Relaxed structures from a DFT study of C on Al's site next to a vacancy of Al in Al2O3 (R-3c)

They can include metastable forms, forms that only their symmetry keeps from distorting, and reference structures, such as a clean host or a free molecule. Many lattices were held, and may come from another functional. Learned potentials proposed many of the starting structures, and made any amorphous part.

A supercell with the defect (74 Al, 1 C and 114 O atoms, charge +1, net moment 3 μB), relaxed in HSE06:
189
Lattice="4.7596 10.9917 -4.3321 7.1393 -9.6178 -4.3321 -11.8989 -1.374 -4.3321" pbc="T T T"
Al 0.009 0.015 -11.058
Al 0.009 -2.752 -10.592
Al -2.474 1.285 -10.586
Al 2.399 1.363 -10.611
O -3.113 -5.376 -9.762
O -0.925 -4.117 -9.754
O -3.11 -2.835 -9.764
O -0.727 1.26 -9.754
O 4.045 1.262 -9.795
O -3.118 2.853 -9.768
O 1.662 2.86 -9.77
O -0.918 4.127 -9.754
O 1.658 -2.875 -9.749
O -0.702 -1.273 -9.748
O 4.04 -1.282 -9.727
O 1.477 -0.002 -9.748
O -3.105 5.383 -9.744
O -3.253 0.021 -9.615
O 6.217 0.005 -9.617
O 8.787 1.264 -9.619
Al -4.769 -5.488 -8.942
Al -0.001 -5.485 -8.922
Al -2.353 -1.36 -8.929
Al 2.376 -1.395 -8.904
Al 7.16 -1.426 -8.895
Al 0.007 2.734 -8.94
Al 4.709 2.753 -8.933
Al -2.412 6.872 -8.898
Al -4.706 2.845 -8.85
Al 7.14 1.372 -8.599
Al -2.375 -4.129 -8.452
Al -4.736 -0.061 -8.522
Al -4.745 -8.24 -8.423
Al 2.389 -4.147 -8.416
Al 0.018 -0.005 -8.436
Al 4.742 -0.044 -8.366
Al 9.565 0.007 -8.368
Al -2.352 4.142 -8.436
Al 2.365 4.135 -8.437
Al -4.748 8.265 -8.41
O 7.865 -0.113 -7.682
O 5.483 1.504 -7.672
O -6.222 2.743 -7.661
O 8.05 2.748 -7.662
O -3.807 -9.615 -7.585
O -6.405 -8.351 -7.599
O -1.593 -8.357 -7.605
O -4.018 -6.757 -7.594
O 0.743 -6.792 -7.553
O 3.282 -5.553 -7.579
O -6.211 -5.501 -7.58
O -1.45 -5.497 -7.59
O 0.734 -4.252 -7.582
O 5.478 -4.258 -7.584
O -4.025 -4.24 -7.592
O -6.454 -2.67 -7.569
O -1.639 -2.661 -7.586
O 3.113 -2.656 -7.579
O 7.87 -2.643 -7.605
O 0.932 -1.386 -7.585
O 10.452 -1.381 -7.584
O -6.416 -0.131 -7.577
O -1.603 -0.138 -7.577
O 3.098 -0.119 -7.581
O -4.035 1.489 -7.568
O 0.728 1.488 -7.585
O 3.284 2.745 -7.607
O -1.451 2.754 -7.593
O -3.999 4.018 -7.566
O 0.723 4.014 -7.595
O -6.405 5.604 -7.587
O -1.641 5.623 -7.587
O 3.096 5.627 -7.591
O -3.824 6.875 -7.573
O 0.909 6.888 -7.584
O -6.398 8.138 -7.578
O -1.614 8.165 -7.551
O -3.971 9.731 -7.573
O -3.826 -1.376 -7.518
O 5.675 -1.388 -7.545
O 10.265 1.489 -7.543
O 5.474 4.022 -7.542
Al -2.363 -6.882 -6.764
Al -4.772 -2.77 -6.831
Al 9.496 -2.742 -6.75
Al -7.108 1.373 -6.765
Al -2.371 1.373 -6.849
Al -7.133 -6.889 -6.748
Al 0.023 -2.761 -6.743
Al 4.774 -2.758 -6.722
Al 2.372 1.368 -6.744
Al -4.761 5.487 -6.731
Al 0.004 5.494 -6.733
Al 4.748 5.502 -6.733
Al 2.335 -6.893 -6.637
Al -2.335 9.593 -6.632
Al -4.751 -5.513 -6.29
Al -0.013 -5.49 -6.264
Al 4.748 -5.502 -6.265
Al -2.344 -1.46 -6.31
Al -7.222 -1.359 -6.321
Al 2.381 -1.386 -6.259
Al 7.116 -1.226 -6.255
Al 4.757 2.721 -6.329
Al -9.519 2.753 -6.275
Al 0.007 2.753 -6.285
Al 2.38 6.881 -6.268
Al 7.14 6.879 -6.26
Al -4.75 2.694 -6.211
Al -2.381 6.85 -6.244
O 3.832 -6.884 -5.462
O -5.599 -1.676 -5.456
O -2.884 0.114 -5.463
O -5.762 1.446 -5.467
O 1.64 8.365 -5.469
O 6.427 -8.13 -5.412
O -0.933 -6.855 -5.419
O -3.12 -5.596 -5.422
O 1.632 -5.605 -5.395
O 6.409 -5.612 -5.429
O -5.513 -3.983 -5.411
O -0.739 -4.007 -5.416
O 4.023 -4.025 -5.414
O 1.449 -2.752 -5.417
O -8.072 -2.745 -5.413
O -3.322 -2.732 -5.385
O 6.215 -2.743 -5.42
O -10.236 -1.477 -5.41
O -0.725 -1.5 -5.412
O 4.007 -1.502 -5.412
O -7.856 0.103 -5.405
O 1.649 0.106 -5.42
O -0.929 1.33 -5.414
O -10.433 1.377 -5.422
O 3.839 1.373 -5.445
O -3.103 2.596 -5.38
O 1.641 2.63 -5.423
O -7.892 2.672 -5.434
O -5.488 4.224 -5.429
O -0.734 4.212 -5.421
O 4.019 4.233 -5.442
O -3.3 5.476 -5.41
O 1.453 5.495 -5.433
O 6.225 5.526 -5.411
O -0.735 6.738 -5.413
O 4.027 6.77 -5.423
O 6.415 8.364 -5.415
O 3.85 9.632 -5.396
O 1.656 -8.134 -5.293
O 6.377 0.065 -5.293
O 6.306 2.748 -5.252
Al 4.794 -8.2 -4.562
Al -2.384 -4.119 -4.573
Al 2.372 -4.11 -4.571
Al -9.496 0.014 -4.572
Al 0.02 -0.029 -4.566
Al 4.756 -0.015 -4.592
Al -2.381 4.108 -4.57
Al 2.384 4.122 -4.588
Al 4.777 8.245 -4.568
Al -7.091 1.42 -4.202
Al -4.766 -2.789 -4.116
Al -0.023 -2.752 -4.085
Al 4.753 -2.76 -4.1
Al -2.338 1.383 -4.118
Al 2.376 1.382 -4.103
Al -0.001 5.484 -4.085
Al 4.742 5.509 -4.118
Al 2.352 -6.83 -4.043
O -4.103 -1.116 -3.291
O -6.038 -0.01 -3.257
C -4.757 -0.002 -3.273
O 3.272 -0.003 -3.26
O -4.11 1.111 -3.266
O 0.717 1.256 -3.256
O 3.117 2.856 -3.26
O 0.922 4.112 -3.259
O 3.101 5.389 -3.268
O 3.11 -5.374 -3.248
O 0.909 -4.117 -3.249
O 3.096 -2.863 -3.249
O -1.684 -2.817 -3.245
O 0.709 -1.261 -3.242
O -1.503 0.011 -3.219
O -1.658 2.834 -3.249
Al 2.362 -1.386 -2.404
Al 0.005 2.748 -2.403
Al -2.374 -1.327 -2.297
Al 0.017 0.012 -1.911

A supercell with the defect (74 Al, 1 C and 114 O atoms, charge +1, net moment 1 μB), relaxed in HSE06:
189
Lattice="4.7596 10.9917 -4.3321 7.1393 -9.6178 -4.3321 -11.8989 -1.374 -4.3321" pbc="T T T"
Al 0.008 0.016 -11.055
Al 0.008 -2.751 -10.589
Al -2.475 1.286 -10.583
Al 2.398 1.364 -10.608
O -3.114 -5.375 -9.759
O -0.926 -4.116 -9.752
O -3.111 -2.834 -9.762
O -0.728 1.261 -9.751
O 4.044 1.263 -9.793
O -3.119 2.854 -9.765
O 1.661 2.861 -9.768
O -0.919 4.128 -9.751
O 1.658 -2.874 -9.746
O -0.702 -1.272 -9.746
O 4.039 -1.281 -9.725
O 1.476 -0.001 -9.746
O -3.106 5.384 -9.742
O -3.254 0.022 -9.613
O 6.217 0.006 -9.615
O 8.787 1.265 -9.617
Al -4.769 -5.486 -8.939
Al -0.002 -5.484 -8.92
Al -2.354 -1.359 -8.927
Al 2.375 -1.394 -8.902
Al 7.159 -1.425 -8.893
Al 0.006 2.735 -8.937
Al 4.708 2.754 -8.931
Al -2.413 6.874 -8.896
Al -4.707 2.846 -8.847
Al 7.14 1.374 -8.597
Al -4.736 -0.06 -8.52
Al -4.746 -8.239 -8.421
Al -2.376 -4.128 -8.449
Al 2.388 -4.146 -8.414
Al 0.017 -0.005 -8.433
Al 4.742 -0.043 -8.363
Al 9.564 0.008 -8.365
Al -2.353 4.143 -8.433
Al 2.364 4.136 -8.435
Al -4.748 8.266 -8.408
O 7.864 -0.112 -7.679
O 5.482 1.505 -7.669
O -6.222 2.744 -7.658
O 8.049 2.749 -7.66
O -3.808 -9.614 -7.582
O -6.406 -8.35 -7.597
O -1.593 -8.356 -7.603
O -4.018 -6.756 -7.592
O 0.742 -6.791 -7.551
O 3.281 -5.552 -7.576
O -6.212 -5.5 -7.578
O -1.451 -5.496 -7.587
O 0.733 -4.251 -7.58
O 5.477 -4.257 -7.582
O -4.026 -4.239 -7.589
O -6.455 -2.669 -7.567
O -1.64 -2.66 -7.583
O 3.113 -2.655 -7.577
O 7.87 -2.642 -7.602
O 0.931 -1.386 -7.583
O 10.452 -1.38 -7.582
O -6.417 -0.13 -7.575
O -1.604 -0.138 -7.574
O 3.097 -0.118 -7.578
O -4.035 1.49 -7.565
O 0.727 1.489 -7.583
O 3.283 2.746 -7.604
O -1.451 2.755 -7.59
O -3.999 4.019 -7.564
O 0.723 4.014 -7.592
O -6.406 5.605 -7.584
O -1.642 5.625 -7.584
O 3.096 5.628 -7.589
O -3.825 6.876 -7.57
O 0.909 6.888 -7.581
O -6.398 8.139 -7.576
O -3.971 9.732 -7.571
O -3.827 -1.376 -7.516
O 5.675 -1.387 -7.542
O 10.264 1.49 -7.54
O 5.474 4.024 -7.54
O -1.614 8.166 -7.549
Al -2.363 -6.881 -6.762
Al -4.773 -2.769 -6.828
Al -7.109 1.374 -6.763
Al -2.372 1.373 -6.847
Al -7.134 -6.888 -6.745
Al 0.023 -2.76 -6.74
Al 4.774 -2.757 -6.72
Al 9.496 -2.741 -6.748
Al 2.371 1.369 -6.741
Al -4.761 5.489 -6.728
Al 0.004 5.495 -6.731
Al 4.747 5.503 -6.731
Al 2.334 -6.892 -6.635
Al -2.335 9.595 -6.629
Al -4.752 -5.512 -6.288
Al -0.014 -5.489 -6.262
Al 4.747 -5.501 -6.263
Al -2.346 -1.459 -6.308
Al -7.224 -1.357 -6.319
Al 2.38 -1.385 -6.257
Al 7.115 -1.225 -6.253
Al 4.756 2.722 -6.327
Al -9.52 2.755 -6.272
Al 0.007 2.754 -6.282
Al 2.379 6.882 -6.265
Al 7.139 6.88 -6.258
Al -4.751 2.695 -6.208
Al -2.381 6.851 -6.241
O 3.831 -6.883 -5.459
O -5.6 -1.673 -5.454
O -2.886 0.115 -5.461
O -5.763 1.447 -5.464
O 1.64 8.366 -5.467
O 6.426 -8.129 -5.409
O -0.934 -6.855 -5.417
O -3.121 -5.596 -5.42
O 1.632 -5.604 -5.393
O 6.408 -5.611 -5.427
O -5.514 -3.982 -5.409
O -0.74 -4.007 -5.413
O 4.022 -4.024 -5.411
O 1.448 -2.751 -5.415
O -8.073 -2.744 -5.41
O -3.323 -2.732 -5.382
O 6.214 -2.742 -5.417
O -10.237 -1.475 -5.407
O -0.726 -1.499 -5.409
O 4.006 -1.5 -5.41
O -7.858 0.105 -5.404
O 1.648 0.107 -5.418
O -0.93 1.332 -5.411
O -10.434 1.378 -5.42
O 3.838 1.374 -5.442
O -3.104 2.597 -5.377
O 1.64 2.631 -5.42
O -7.892 2.673 -5.431
O -5.488 4.225 -5.426
O -0.734 4.214 -5.419
O 4.018 4.234 -5.44
O -3.3 5.477 -5.408
O 1.452 5.496 -5.43
O 6.224 5.527 -5.408
O -0.736 6.739 -5.41
O 4.027 6.771 -5.42
O 6.414 8.365 -5.413
O 3.849 9.633 -5.393
O 1.655 -8.133 -5.291
O 6.376 0.066 -5.292
O 6.305 2.749 -5.25
Al 4.793 -8.199 -4.56
Al -2.384 -4.119 -4.571
Al 2.371 -4.109 -4.568
Al -9.497 0.016 -4.569
Al 0.019 -0.028 -4.564
Al 4.755 -0.014 -4.59
Al -2.382 4.11 -4.567
Al 2.383 4.124 -4.586
Al 4.777 8.247 -4.566
Al -7.092 1.421 -4.2
Al -4.766 -2.788 -4.113
Al -0.024 -2.751 -4.082
Al 4.752 -2.759 -4.098
Al -2.338 1.385 -4.116
Al 2.375 1.383 -4.101
Al -0.002 5.485 -4.083
Al 4.742 5.51 -4.115
Al 2.351 -6.829 -4.041
O -4.104 -1.115 -3.288
O -6.039 -0.009 -3.254
C -4.758 -0.001 -3.271
O 3.271 -0.002 -3.258
O -4.111 1.112 -3.264
O 0.716 1.257 -3.254
O 3.116 2.857 -3.258
O 0.921 4.114 -3.256
O 3.1 5.39 -3.265
O 3.109 -5.373 -3.245
O 0.908 -4.116 -3.247
O 3.095 -2.862 -3.247
O -1.685 -2.816 -3.243
O 0.708 -1.26 -3.24
O -1.504 0.012 -3.217
O -1.659 2.835 -3.247
Al 2.361 -1.385 -2.402
Al 0.005 2.75 -2.4
Al -2.375 -1.326 -2.294
Al 0.016 0.013 -1.908
